Relaxed surfaces of DyBO3 (C2/c)

Miller indices refer to the conventional cell with roughly a = 11.3 Å, b = 6.5 Å, c = 9.5 Å, beta = 112.9°. A slab's termination, or an adsorbate's site, needn't be the most stable one. Unless it was free, the lattice is the bulk crystal's, which may come from another functional.

A (010) slab (24 B, 24 Dy and 72 O atoms), relaxed in r2SCAN:
120
Lattice="9.5495 0 0 4.3945 10.4246 0 0 0 27.9323" pbc="T T F"
O 10.573 4.739 7.966
O 8.146 5.686 7.966
B 7.715 1.319 8.123
O 6.781 2.295 8.148
O 11.938 8.129 8.148
B 11.004 9.105 8.123
O 9.056 1.339 8.162
O 9.663 9.085 8.162
O 7.162 0 8.255
O 2.87 1.154 8.611
B 9.359 5.212 8.568
O 6.299 9.27 8.611
Dy 5.006 0.893 9.12
Dy 1.171 2.586 9.074
Dy 6.725 4.334 9.116
Dy 11.993 6.091 9.116
Dy 7.998 7.839 9.074
Dy 4.163 9.532 9.12
B 2.387 0 9.405
O 8.911 4.051 9.488
O 9.807 6.374 9.488
O 4.585 5.212 9.758
O 4.927 2.898 10.109
O 2.635 3.916 10.128
O 6.535 6.509 10.128
O 4.243 7.526 10.109
O 1.242 0.494 10.237
O 7.927 9.93 10.237
B 4.039 3.968 10.448
B 5.131 6.457 10.448
B 8.841 3.955 10.957
B 9.878 6.469 10.957
O 6.015 0.509 11.1
O 12.704 9.916 11.1
O 9.739 2.894 11.338
O 7.412 3.894 11.281
O 11.307 6.531 11.281
O 8.98 7.531 11.338
O 9.359 5.212 11.604
B 7.162 0 11.818
O 4.104 4.098 11.944
O 5.065 6.327 11.944
Dy 0.402 0.875 12.271
Dy 5.866 2.595 12.329
Dy 3.304 7.83 12.329
Dy 8.768 9.549 12.271
Dy 1.825 4.308 12.389
Dy 7.344 6.117 12.389
O 7.664 1.12 12.688
O 11.055 9.304 12.688
B 4.585 5.212 12.812
O 2.387 0 13.113
O 4.347 1.308 13.377
O 2.055 2.317 13.386
O 7.115 8.107 13.386
O 4.823 9.116 13.377
O 5.73 4.71 13.529
O 3.44 5.714 13.529
B 2.95 1.246 13.745
B 6.219 9.179 13.745
B 7.725 1.246 14.187
B 10.994 9.179 14.187
O 10.504 4.71 14.404
O 8.215 5.714 14.404
O 6.829 2.317 14.546
O 11.889 8.107 14.546
O 9.121 1.308 14.555
O 9.597 9.116 14.555
O 7.162 0 14.819
B 9.359 5.212 15.12
O 2.889 1.12 15.244
O 6.28 9.304 15.244
Dy 6.6 4.308 15.544
Dy 12.119 6.117 15.544
Dy 10.64 2.595 15.603
Dy 8.078 7.83 15.603
Dy 5.176 0.875 15.662
Dy 13.542 9.549 15.662
O 8.879 4.098 15.989
O 9.84 6.327 15.989
B 2.387 0 16.114
O 4.585 5.212 16.328
O 4.964 2.894 16.594
O 4.205 7.531 16.594
O 2.637 3.894 16.652
O 6.533 6.531 16.652
O 1.24 0.509 16.832
O 7.929 9.916 16.832
B 4.066 3.955 16.975
B 5.103 6.469 16.975
B 8.813 3.968 17.485
B 9.905 6.457 17.485
O 6.017 0.494 17.696
O 12.702 9.93 17.696
O 9.701 2.898 17.823
O 7.409 3.916 17.804
O 11.309 6.509 17.804
O 9.017 7.526 17.823
O 9.359 5.212 18.175
O 4.137 4.051 18.444
O 5.033 6.374 18.444
B 7.162 0 18.527
Dy 9.781 0.893 18.813
Dy 1.951 4.334 18.816
Dy 7.219 6.091 18.816
Dy 8.938 9.532 18.813
Dy 5.946 2.586 18.858
Dy 12.773 7.839 18.858
O 7.645 1.154 19.321
O 11.074 9.27 19.321
B 4.585 5.212 19.365
O 2.387 0 19.677
B 2.94 1.319 19.81
O 4.281 1.339 19.771
O 2.006 2.295 19.784
O 7.163 8.129 19.784
O 4.888 9.085 19.771
B 6.229 9.105 19.81
O 5.798 4.739 19.966
O 3.371 5.686 19.966

A (31-1) slab (24 B, 24 Dy and 72 O atoms), relaxed in r2SCAN:
120
Lattice="9.5875 0 0 -4.4959 10.3951 0 0 0 27.9267" pbc="T T F"
O 2.831 2.251 7.939
O 0.458 1.194 7.986
O -0.954 4.616 8.143
B -0.05 5.602 8.117
O 1.296 5.653 8.148
B -1.194 8.242 8.11
O -2.538 8.27 8.109
O -0.24 9.194 8.158
O -0.662 6.911 8.292
B 1.651 1.763 8.567
O 6.19 2.304 8.636
O 5.176 4.585 8.622
Dy 4.452 0.959 9.05
Dy 8.408 2.56 9.081
Dy 2.984 4.283 9.058
Dy 6.83 5.956 9.128
Dy -4.021 9.635 9.113
Dy 1.393 7.79 9.181
B 5.678 3.438 9.417
O 2.185 0.611 9.499
O 1.156 2.89 9.469
O 3.468 8.682 9.751
O 8.341 0.589 10.145
O 3.069 6.37 10.075
O 5.376 7.325 10.114
O 1.53 9.996 10.087
O 4.505 2.944 10.248
O 6.813 3.952 10.255
B 3.987 7.409 10.431
B 2.918 9.933 10.45
B 1.104 2.988 10.93
B 2.197 0.493 10.965
O -1.742 6.438 11.096
O 0.566 7.424 11.101
O -0.296 3.061 11.299
O 2.03 4.039 11.315
O -3.239 9.804 11.287
O 3.581 0.415 11.358
O 1.632 1.729 11.594
B -0.601 6.926 11.83
O 3.909 7.544 11.931
O 2.954 9.78 11.945
Dy 3.686 2.614 12.319
Dy 7.716 4.308 12.265
Dy 2.207 6.009 12.336
Dy 6.206 7.788 12.326
Dy 0.668 9.599 12.339
Dy -0.384 0.899 12.386
O -0.109 5.804 12.686
O -1.066 8.06 12.68
B 3.42 8.652 12.813
O 5.717 3.483 13.114
O 5.356 1.167 13.383
O 7.642 2.141 13.393
O 3.801 4.839 13.376
O 6.11 5.803 13.376
O 2.259 8.151 13.516
O 4.574 9.143 13.533
B 6.252 2.231 13.746
B 5.196 4.748 13.737
B -0.071 5.671 14.19
B -1.127 8.188 14.181
O 0.551 1.276 14.393
O 2.866 2.267 14.411
O -2.518 8.277 14.533
O -0.231 9.252 14.543
O -0.985 4.616 14.551
O 1.323 5.58 14.551
O -0.592 6.935 14.813
B 1.705 1.766 15.114
O 6.191 2.358 15.247
O 5.233 4.615 15.241
Dy -4.079 9.52 15.54
Dy 4.456 0.819 15.587
Dy -1.082 2.63 15.601
Dy 2.918 4.409 15.59
Dy 1.438 7.805 15.608
Dy -2.592 6.11 15.662
O 2.171 0.638 15.982
O 1.216 2.875 15.995
B 5.726 3.493 16.097
O 3.492 8.689 16.332
O 8.364 0.615 16.64
O 3.094 6.38 16.611
O 5.421 7.357 16.628
O 1.544 10.003 16.568
O 4.558 2.994 16.826
O 6.867 3.98 16.831
B 4.02 7.431 16.996
B 2.928 9.925 16.962
B 2.207 0.485 17.477
B 1.137 3.01 17.496
O -1.689 6.466 17.672
O 0.619 7.474 17.679
O 3.594 0.422 17.839
O -0.252 3.093 17.813
O -3.216 9.83 17.782
O 2.056 4.048 17.852
O 1.657 1.736 18.176
O 2.939 9.807 18.428
B -0.554 6.981 18.51
O 3.969 7.529 18.458
Dy 3.731 2.628 18.746
Dy 9.146 0.783 18.814
Dy -1.705 4.462 18.799
Dy -3.283 7.858 18.846
Dy 2.14 6.135 18.869
Dy 0.673 9.459 18.876
O -0.052 5.833 19.305
O -1.065 8.114 19.291
B 3.473 8.656 19.359
O 5.786 3.508 19.634
O 5.365 1.224 19.769
O 7.663 2.149 19.817
B 6.319 2.176 19.817
O 3.828 4.765 19.779
B 5.175 4.817 19.809
O 6.079 5.802 19.784
O 4.667 9.224 19.941
O 2.293 8.167 19.988
